Relaxed crystal structures

NbOsB (Pbam), relaxed in r2SCAN:
{"group": "Pbam", "cell": {"a": 9.066, "b": 15.762, "c": 3.095}, "sites": [["Nb", "4g", 0.0151, 0.094, 0], ["Nb", "4g", 0.1876, 0.7028, 0], ["Nb", "4g", 0.1998, 0.4956, 0], ["Os", "4h", 0.0161, 0.5945, 0.5], ["Os", "4h", 0.0611, 0.2347, 0.5], ["Os", "4h", 0.22, 0.8556, 0.5], ["B", "4g", 0.1092, 0.3323, 0], ["B", "4h", 0.105, 0.9977, 0.5], ["B", "4h", 0.215, 0.0978, 0.5]]}

NbReSi (Ima2), relaxed in r2SCAN:
{"group": "Ima2", "cell": {"a": 6.95, "b": 11.57, "c": 6.702}, "sites": [["Nb", "4b", 0.25, 0.0029, 0], ["Nb", "4b", 0.25, 0.2123, 0.3804], ["Nb", "4b", 0.25, 0.6962, 0.8841], ["Re", "4a", 0, 0, 0.338], ["Re", "8c", 0.0333, 0.6265, 0.2153], ["Si", "4b", 0.25, 0.0245, 0.5999], ["Si", "8c", 0.0034, 0.6678, 0.5866]]}

Ta6Nb5Rh (Immm), relaxed in r2SCAN:
{"group": "Immm", "cell": {"a": 4.672, "b": 6.555, "c": 13.76}, "sites": [["Ta", "4g", 0, 0.2529, 0], ["Ta", "8l", 0, 0.2488, 0.3346], ["Nb", "2b", 0, 0.5, 0.5], ["Nb", "4i", 0, 0, 0.1648], ["Nb", "4j", 0.5, 0, 0.3333], ["Rh", "2c", 0.5, 0.5, 0]]}

Ta6Nb5Rh (Immm), relaxed in PBEsol:
{"group": "Immm", "cell": {"a": 4.621, "b": 6.502, "c": 13.705}, "sites": [["Ta", "4g", 0, 0.2524, 0], ["Ta", "8l", 0, 0.2491, 0.3346], ["Nb", "2b", 0, 0.5, 0.5], ["Nb", "4i", 0, 0, 0.1654], ["Nb", "4j", 0.5, 0, 0.3338], ["Rh", "2c", 0.5, 0.5, 0]]}

Nb2Te (P4/nmm), relaxed in r2SCAN:
{"group": "P4/nmm", "origin": 2, "cell": {"a": 3.49, "c": 10.957}, "sites": [["Nb", "2c", 0.25, 0.25, 0.0689], ["Nb", "2c", 0.25, 0.25, 0.7874], ["Te", "2c", 0.25, 0.25, 0.3454]]}

Nb2Te (C2/m), relaxed in r2SCAN:
{"group": "C2/m", "cell": {"a": 14.619, "b": 3.604, "c": 10.132, "beta": 87.87}, "sites": [["Nb", "4i", 0.4173, 0, 0.1124], ["Nb", "4i", 0.0825, 0, 0.0933], ["Nb", "4i", 0.7432, 0, 0.114], ["Nb", "4i", 0.9309, 0, 0.3121], ["Te", "4i", 0.5786, 0, 0.3126], ["Te", "4i", 0.2856, 0, 0.3404]]}

Nb2Te (C2/m), relaxed in r2SCAN:
{"group": "C2/m", "cell": {"a": 14.58, "b": 3.578, "c": 10.476, "beta": 113.85}, "sites": [["Nb", "4i", 0.616, 0, 0.1272], ["Nb", "4i", 0.9423, 0, 0.0941], ["Nb", "4i", 0.2885, 0, 0.1263], ["Nb", "4i", 0.1652, 0, 0.3596], ["Te", "4i", 0.5056, 0, 0.3196], ["Te", "4i", 0.8127, 0, 0.3589]]}

NbRuB (Pmma), relaxed in r2SCAN:
{"group": "Pmma", "cell": {"a": 10.908, "b": 3.149, "c": 6.369}, "sites": [["Nb", "2e", 0.25, 0, 0.1434], ["Nb", "4i", 0.0439, 0, 0.7771], ["Ru", "2f", 0.25, 0.5, 0.7966], ["Ru", "4j", 0.1254, 0.5, 0.4273], ["B", "2e", 0.25, 0, 0.5491], ["B", "4j", 0.0826, 0.5, 0.0493]]}
